Relaxed crystal structures

TiSnO3 (P6322), relaxed in r2SCAN+rVV10:
{"group": "P6_322", "cell": {"a": 5.062, "c": 13.653}, "sites": [["Sn", "4f", "1/3", "2/3", -0.0891], ["Ti", "2b", 0, 0, 0.25], ["Ti", "2c", "1/3", "2/3", 0.25], ["O", "12i", 0.0216, 0.3331, 0.172]]}

AlSbO3 (P6322), relaxed in r2SCAN+rVV10:
{"group": "P6_322", "cell": {"a": 4.869, "c": 13.504}, "sites": [["Sb", "4f", "1/3", "2/3", -0.1016], ["Al", "2b", 0, 0, 0.25], ["Al", "2c", "1/3", "2/3", 0.25], ["O", "12i", 0.0192, 0.3332, 0.1732]]}

AlAsO3 (P6322), relaxed in r2SCAN+rVV10:
{"group": "P6_322", "cell": {"a": 4.748, "c": 12.626}, "sites": [["As", "4f", "1/3", "2/3", -0.1018], ["Al", "2b", 0, 0, 0.25], ["Al", "2c", "1/3", "2/3", 0.25], ["O", "12i", 0.0039, 0.3331, 0.1678]]}

GaAsO3 (P6322), relaxed in r2SCAN+rVV10:
{"group": "P6_322", "cell": {"a": 4.881, "c": 12.656}, "sites": [["As", "4f", "1/3", "2/3", -0.0991], ["Ga", "2b", 0, 0, 0.25], ["Ga", "2c", "1/3", "2/3", 0.25], ["O", "12i", -0.0031, 0.3331, 0.1637]]}

ScAsO3 (P6322), relaxed in r2SCAN+rVV10:
{"group": "P6_322", "cell": {"a": 5.149, "c": 12.582}, "sites": [["As", "4f", "1/3", "2/3", -0.0955], ["Sc", "2b", 0, 0, 0.25], ["Sc", "2c", "1/3", "2/3", 0.25], ["O", "12i", -0.0211, 0.333, 0.1607]]}

MgTeO3 (P6322), relaxed in r2SCAN+rVV10:
{"group": "P6_322", "cell": {"a": 5.109, "c": 12.958}, "sites": [["Te", "4f", "1/3", "2/3", -0.0975], ["Mg", "2b", 0, 0, 0.25], ["Mg", "2c", "1/3", "2/3", 0.25], ["O", "12i", -0.0049, 0.3334, 0.1611]]}

SbAsO3 (Cc), relaxed in r2SCAN+rVV10:
{"group": "Cc", "cell": {"a": 18.884, "b": 10.172, "c": 14.026, "beta": 87.26}, "sites": [["As", "4a", 0.0567, 0.1048, 0.1101], ["As", "4a", 0.1818, 0.729, 0.1168], ["As", "4a", 0.301, 0.3519, 0.1177], ["As", "4a", 0.424, 0.9779, 0.1043], ["As", "4a", 0.1004, 0.4158, 0.4061], ["As", "4a", 0.2281, 0.0387, 0.4113], ["As", "4a", 0.3608, 0.6695, 0.399], ["As", "4a", 0.4818, 0.2907, 0.3979], ["Sb", "4a", 0.0614, 0.1135, 0.3577], ["Sb", "4a", 0.1887, 0.7378, 0.3623], ["Sb", "4a", 0.3133, 0.3732, 0.3591], ["Sb", "4a", 0.4364, 0.9947, 0.3458], ["Sb", "4a", 0.1311, 0.4329, 0.1652], ["Sb", "4a", 0.2553, 0.0544, 0.1666], ["Sb", "4a", 0.3831, 0.6751, 0.1518], ["Sb", "4a", 0.509, 0.3058, 0.1536], ["O", "4a", 0.0867, 0.1555, 0.2229], ["O", "4a", 0.2112, 0.7883, 0.2284], ["O", "4a", 0.3351, 0.4189, 0.2236], ["O", "4a", 0.4621, 0.0362, 0.21], ["O", "4a", 0.1461, 0.4765, 0.3007], ["O", "4a", 0.2705, 0.0932, 0.3023], ["O", "4a", 0.3973, 0.7222, 0.2857], ["O", "4a", 0.5196, 0.3557, 0.2881], ["O", "4a", 0.1294, 0.2493, 0.4015], ["O", "4a", 0.2559, 0.8713, 0.4108], ["O", "4a", 0.3866, 0.5012, 0.3982], ["O", "4a", 0.5091, 0.1244, 0.3851], ["O", "4a", 0.9531, 0.3116, 0.1061], ["O", "4a", 0.0826, 0.9364, 0.1082], ["O", "4a", 0.2069, 0.5605, 0.1239], ["O", "4a", 0.3296, 0.1867, 0.1296], ["O", "4a", 0.213, 0.3048, 0.1571], ["O", "4a", 0.3379, 0.9288, 0.1501], ["O", "4a", 0.4675, 0.5553, 0.1434], ["O", "4a", 0.5922, 0.1821, 0.1511], ["O", "4a", 0.0176, 0.368, 0.3594], ["O", "4a", 0.1434, 0.9901, 0.3701], ["O", "4a", 0.2734, 0.6186, 0.3674], ["O", "4a", 0.3946, 0.2447, 0.3644]]}

GaAsO3 (P6322), relaxed in r2SCAN:
{"group": "P6_322", "cell": {"a": 4.892, "c": 13.352}, "sites": [["As", "4f", "1/3", "2/3", -0.107], ["Ga", "2b", 0, 0, 0.25], ["Ga", "2c", "1/3", "2/3", 0.25], ["O", "12i", -0.0033, 0.3332, 0.1682]]}

GaAsO3 (R-3), relaxed in r2SCAN+rVV10:
{"group": "R-3", "cell": {"a": 4.882, "c": 18.979}, "sites": [["As", "6c", 0, 0, 0.1006], ["Ga", "6c", 0, 0, 0.3332], ["O", "18f", 0.3301, -0.0006, 0.0575]]}

GaAsO3 (P-1), relaxed in r2SCAN+rVV10:
{"group": "P-1", "cell": {"a": 5.491, "b": 5.03, "c": 6.971, "alpha": 105.74, "beta": 100.92, "gamma": 54.37}, "sites": [["Ga", "2i", 0.2077, 0.0637, 0.1208], ["As", "2i", 0.8353, 0.8293, 0.326], ["O", "2i", 0.9442, 0.947, 0.1447], ["O", "2i", 0.1509, 0.4214, 0.3085], ["O", "2i", 0.6071, 0.7435, 0.1417]]}

GaAsO3 (C2/c), relaxed in r2SCAN+rVV10:
{"group": "C2/c", "cell": {"a": 9.132, "b": 6.136, "c": 9.124, "beta": 102.48}, "sites": [["Ga", "4c", 0.25, 0.25, 0], ["Ga", "4e", 0, 0.1745, 0.25], ["As", "8f", 0.1512, 0.3966, 0.6627], ["O", "8f", 0.091, 0.3222, 0.1126], ["O", "8f", 0.1639, 0.4539, 0.8532], ["O", "8f", 0.1594, 0.0121, 0.3579]]}

AlAsO3 (C2/c), relaxed in r2SCAN+rVV10:
{"group": "C2/c", "cell": {"a": 8.992, "b": 5.511, "c": 9.087, "beta": 105.91}, "sites": [["Al", "4c", 0.25, 0.25, 0], ["Al", "4e", 0, 0.2304, 0.25], ["As", "8f", 0.1529, 0.3711, 0.6547], ["O", "8f", 0.0957, 0.3123, 0.0992], ["O", "8f", 0.1512, 0.468, 0.8436], ["O", "8f", 0.1549, 0.0273, 0.3598]]}
